Relaxed surfaces of CaAlB3O7 (Cmme)

Miller indices refer to the conventional cell with roughly a = 8.0 Å, b = 11.7 Å, c = 4.4 Å. A slab's termination, or an adsorbate's site, needn't be the most stable one. Unless it was free, the lattice is the bulk crystal's, which may come from another functional.

A (201) slab (8 Al, 24 B, 8 Ca and 56 O atoms), relaxed in r2SCAN with the first 36 atoms held:
96
Lattice="8.3211 0 0 0.0703 8.3208 0 0 0 27.7923" pbc="T T F"
O 1.333 3.488 11.767
O 7.695 5.464 11.767
O 0.055 1.259 12.446
Al 1.903 1.887 12.425
O 3.751 2.515 12.405
B 4.001 3.967 12.425
O 5.455 4.205 12.446
Al 6.099 6.047 12.425
O 6.742 7.89 12.405
B 8.196 8.128 12.425
O 2.473 0.286 13.084
O 4.502 6.631 13.084
O 7.407 3.219 13.393
O 3.334 4.51 13.622
O 0.413 7.456 13.622
B 8.047 1.983 13.772
B 6.177 3.869 13.772
Ca 4.917 0.75 13.896
Ca 0.792 4.911 13.896
B 3.728 5.952 14.02
B 1.858 7.838 14.02
O 1.171 2.365 14.17
O 6.571 5.311 14.17
O 2.497 6.602 14.399
O 7.361 1.215 14.709
O 5.402 3.19 14.709
O 1.458 0.241 15.347
O 4.449 5.616 15.347
B 1.708 1.694 15.367
O 3.162 1.932 15.387
Al 3.806 3.774 15.367
B 5.904 5.854 15.367
O 6.154 7.306 15.387
Al 8.002 7.934 15.367
O 2.209 4.358 16.025
O 0.251 6.333 16.025
O 3.643 7.737 7.603
B 2.422 0.087 8.112
B 4.303 6.582 8.112
O 2.708 1.428 8.324
O 5.646 6.857 8.324
Ca 5.105 0.936 8.454
O 3.666 5.489 8.495
O 1.395 7.78 8.495
O 0.57 1.77 9.532
B 1.963 2.066 9.475
O 2.327 3.48 9.543
O 5.97 4.715 9.532
B 6.278 6.106 9.475
O 7.696 6.458 9.543
Al 0.045 0.024 9.607
Al 4.22 4.205 9.607
O 6.682 0.544 10.063
O 4.726 2.517 10.063
O 1.423 5.536 10.529
O 2.627 1.359 10.712
O 5.577 6.775 10.712
B 1.977 4.246 10.773
B 0.137 6.102 10.773
Ca 7.371 3.183 10.877
B 4.031 1.772 11.066
B 6.002 8.177 11.066
O 3.481 4.652 11.233
O 0.556 7.602 11.233
Ca 3.053 7.153 11.254
O 4.721 0.556 11.437
O 5.109 0.941 16.334
Ca 6.765 2.582 16.538
O 1.034 2.236 16.572
O 6.441 5.176 16.572
B 3.902 1.613 16.768
B 5.842 8.049 16.768
B 1.46 3.686 16.97
B 7.894 5.59 16.97
Ca 2.75 6.853 16.969
O 7.208 0.108 17.119
O 4.295 3.046 17.119
O 0.159 4.283 17.286
O 3.108 0.923 17.661
O 5.145 7.26 17.661
Al 1.502 1.402 18.184
Al 5.61 5.651 18.184
O 2.157 3.408 18.308
O 3.9 5.118 18.276
O 7.622 6.288 18.308
O 1.025 8.017 18.276
B 3.642 3.72 18.357
B 7.946 7.771 18.357
O 0.135 2.066 19.251
O 6.263 4.278 19.251
O 7.224 0.03 19.531
O 4.217 3.063 19.531
Ca 0.222 4.346 19.495
B 7.333 1.367 19.689
B 5.555 3.161 19.689
O 6.283 2.105 20.23

A (221) slab (8 Al, 24 B, 8 Ca and 56 O atoms), relaxed in r2SCAN:
96
Lattice="7.0826 0 0 2.6111 10.9388 0 0 0 25.6069" pbc="T T F"
O 6.276 2.683 7.459
O 6.074 5.187 7.741
B 5.923 3.798 8.034
O 5.102 8.191 8.241
O 2.822 8.071 8.376
B 3.928 8.907 8.351
O 7.456 7.816 8.502
O 6.592 10.109 8.507
O 3.886 10.269 8.538
Ca 6.043 0.687 8.612
O 3.873 1.705 8.727
B 6.335 8.755 8.797
Al 2.737 0.368 8.931
Al 7.214 5.963 8.922
Ca 4.13 5.939 9.007
O 1.249 1.922 9.284
B 1.477 3.309 9.264
O 5.086 3.71 9.27
B 8.745 8.073 9.272
O 2.774 3.789 9.416
O 7.629 4.242 9.373
B 3.968 2.862 9.479
O 1.718 6.66 9.961
O 6.087 6.223 10.245
O 8.75 9.132 10.188
O 6.063 8.689 10.37
O 2.532 0.613 10.799
B 1.279 1.513 10.771
O 0.173 0.639 11.002
O 4.885 0.403 11.128
O 3.948 2.607 11.064
B 6.114 7.349 11.072
Ca 6.152 3.939 11.42
O 3.922 5.259 11.413
B 8.584 6.683 11.426
Al 7.461 9.433 11.446
B 3.726 1.217 11.495
O 1.379 2.656 11.587
Al 2.682 3.954 11.557
Ca 3.908 9.41 11.636
O 7.428 7.507 11.845
B 6.157 0.641 11.945
O 1.301 5.292 11.87
O 5.044 7.31 12.042
O 2.672 7.272 12.132
B 3.95 6.394 12.236
O 8.84 10.192 12.661
O 6.103 1.727 12.813
O 6.202 9.686 12.794
O 3.465 1.221 12.946
B 1.272 5.019 13.371
O 2.55 4.141 13.474
O 7.261 4.103 13.565
O 3.922 6.121 13.737
B 6.148 10.772 13.662
O 4.877 3.906 13.762
Ca 1.314 2.003 13.971
O 3.843 8.757 14.019
Al 2.54 7.459 14.05
B 8.579 10.196 14.111
Al 4.844 1.98 14.161
B 3.721 4.73 14.181
O 8.383 6.154 14.194
Ca 6.153 7.474 14.186
O 4.809 0.071 14.479
B 6.19 4.064 14.535
O 8.357 8.806 14.542
O 5.049 10.774 14.605
B 3.944 9.901 14.836
O 2.69 10.8 14.808
O 6.242 2.724 15.237
O 3.555 2.281 15.419
O 6.218 5.19 15.362
O 3.504 4.753 15.646
B 8.337 8.552 16.128
O 4.676 7.171 16.234
O 2.449 7.625 16.191
B 3.56 3.34 16.335
O 7.219 7.703 16.337
B 3.746 8.104 16.343
O 3.973 9.491 16.323
Ca 8.175 5.474 16.6
Al 6.956 0.106 16.676
Al 5.091 5.45 16.685
B 5.969 2.659 16.81
O 8.432 9.708 16.88
Ca 6.262 10.726 16.995
O 1.336 1.144 17.069
O 5.713 1.304 17.099
O 4.849 3.597 17.105
O 2.401 3.342 17.231
B 1.294 2.506 17.256
O 7.203 3.222 17.366
B 6.382 7.615 17.573
O 6.231 6.226 17.866
O 6.029 8.73 18.148

A (041) slab (10 Al, 30 B, 10 Ca and 70 O atoms), relaxed in r2SCAN with the first 38 atoms held:
120
Lattice="7.9586 0 0 -3.9793 10.5186 0 0 0 27.1848" pbc="T T F"
B 3.979 1.075 11.376
O 3.979 7.3 11.77
O 0 1.959 11.893
O 3.979 10.08 11.96
O -1.166 6.643 12.152
O 1.166 6.643 12.152
B -1.99 5.441 12.376
B 1.99 5.441 12.376
O -1.166 4.239 12.599
O 1.166 4.239 12.599
O 3.979 0.802 12.792
O 0 8.924 12.859
O 3.979 3.582 12.982
B 3.979 9.808 13.376
Ca 1.99 1.996 13.592
Ca 5.969 1.996 13.592
B 0 4.396 13.604
O 2.813 5.691 13.573
O 5.146 5.691 13.573
Al 0 7.255 13.592
Al 3.979 7.255 13.592
O -2.813 8.82 13.612
O 2.813 8.82 13.612
B 0 10.114 13.581
B 3.979 4.702 13.809
O 0 0.409 14.203
O 0 5.586 14.326
O 0 3.189 14.393
O -1.166 10.271 14.585
O 1.166 10.271 14.585
B -1.99 9.069 14.809
B 1.99 9.069 14.809
O -1.166 7.867 15.032
O 1.166 7.867 15.032
O 3.979 4.43 15.225
O 3.979 2.033 15.292
O 3.979 7.21 15.415
B 0 2.917 15.809
O 0.412 7.701 7.417
O -0.157 3.993 7.768
O -1.869 7.164 7.841
B -0.919 8.082 7.821
B 1.543 8.311 7.839
O -0.207 1.527 7.904
O 2.648 7.449 7.923
O -1.094 9.401 8.202
B -0.36 2.81 8.345
O 1.662 9.613 8.272
O 2.823 1.601 8.736
O 5.066 1.608 8.747
Al 7.711 0.063 8.845
B 3.928 2.425 8.824
Ca 1.649 5.092 8.764
Ca -1.887 5.217 8.806
B 3.694 7.655 8.825
Al 0.113 10.49 8.781
O 3.958 3.704 9.218
O 4.115 8.888 9.188
O 4.002 6.491 9.509
O 6.783 2.965 9.661
O 1.28 3.1 9.849
B 5.961 1.84 9.978
B 1.928 1.871 9.952
O 1.094 0.654 10.131
O 6.699 0.606 10.25
O 0.069 7.688 10.306
O -0.024 5.303 10.389
O 0.038 10.457 10.558
B 3.982 6.188 10.94
Ca -1.874 8.792 10.942
O 2.839 2.021 11.141
O 5.125 2.117 11.131
Al 0.051 3.613 11.11
B 0.013 6.554 11.087
B 0.006 0.767 11.208
Al 3.938 3.66 11.176
O 2.81 5.2 11.159
O 5.132 5.185 11.168
Ca 1.807 8.837 11.31
Ca -1.807 5.673 15.875
Al 0.041 0.331 16.008
O 1.14 1.971 16.043
B 3.973 3.225 15.976
O -2.81 9.31 16.026
O 2.827 9.325 16.016
Al 3.928 0.379 16.075
O 6.813 1.874 16.054
B -0.013 7.956 16.097
Ca 1.874 5.718 16.243
B 3.976 8.323 16.245
O -0.038 4.053 16.627
O 0.024 9.207 16.796
O 5.239 3.386 16.935
O -0.069 6.822 16.879
O 2.886 3.337 17.054
B 2.052 2.121 17.232
B 5.977 2.152 17.206
O 2.699 0.891 17.336
O 5.155 1.026 17.524
O 3.956 8.019 17.675
O 0.021 0.288 17.967
O 3.843 5.622 17.997
Al 4.227 3.928 18.34
B 0.052 1.567 18.361
O 1.157 2.391 18.449
O 6.872 2.384 18.438
Al -0.113 4.02 18.404
B 4.264 6.855 18.36
Ca 1.887 9.293 18.379
Ca -1.649 9.418 18.421
B 4.339 1.181 18.84
O -1.662 4.897 18.913
O 1.094 5.109 18.983
O 4.187 2.465 19.281
B -1.543 6.199 19.346
O -2.648 7.061 19.262
O 1.869 7.346 19.343
B 0.919 6.428 19.363
O 0.157 10.517 19.417
O -0.412 6.809 19.768

A (010) slab (4 Al, 12 B, 4 Ca and 28 O atoms), relaxed in r2SCAN with the first 20 atoms held:
48
Lattice="4.3679 0 0 0 7.9586 0 0 0 25.4103" pbc="T T F"
B 2 0 10.713
O 3.39 0 10.65
O 0.978 3.979 10.65
B 2.368 3.979 10.713
O 1.437 0 12.041
Ca 0 1.99 12.041
O 2.931 3.979 12.041
Ca 0 5.969 12.041
B 2 0 13.369
O 3.39 0 13.432
O 0.978 3.979 13.432
B 2.368 3.979 13.369
O 1.31 1.166 14.116
O 3.058 2.813 14.116
O 3.058 5.146 14.116
O 1.31 6.792 14.116
Al 0 0 14.971
B 2.184 1.99 14.971
Al 0 3.979 14.971
B 2.184 5.969 14.971
O 1.016 0 7.581
O 3.352 3.979 7.581
B 2.29 0 7.851
B 2.078 3.979 7.851
O 3.038 1.133 8.268
O 1.33 2.846 8.268
O 1.33 5.113 8.268
O 3.038 6.825 8.268
Al 0.009 0 9.079
B 2.184 1.99 9.115
Al 4.359 3.979 9.079
B 2.184 5.969 9.115
O 1.303 1.173 9.968
O 3.065 2.806 9.968
O 3.065 5.152 9.968
O 1.303 6.786 9.968
O 3.076 1.177 15.818
O 1.292 2.802 15.818
O 1.292 5.156 15.818
O 3.076 6.782 15.818
O 1.002 0 16.545
O 3.366 3.979 16.545
B 2.419 0 16.698
B 1.949 3.979 16.698
Ca 0 1.99 17.603
Ca 0 5.969 17.603
O 2.968 0 17.969
O 1.4 3.979 17.969
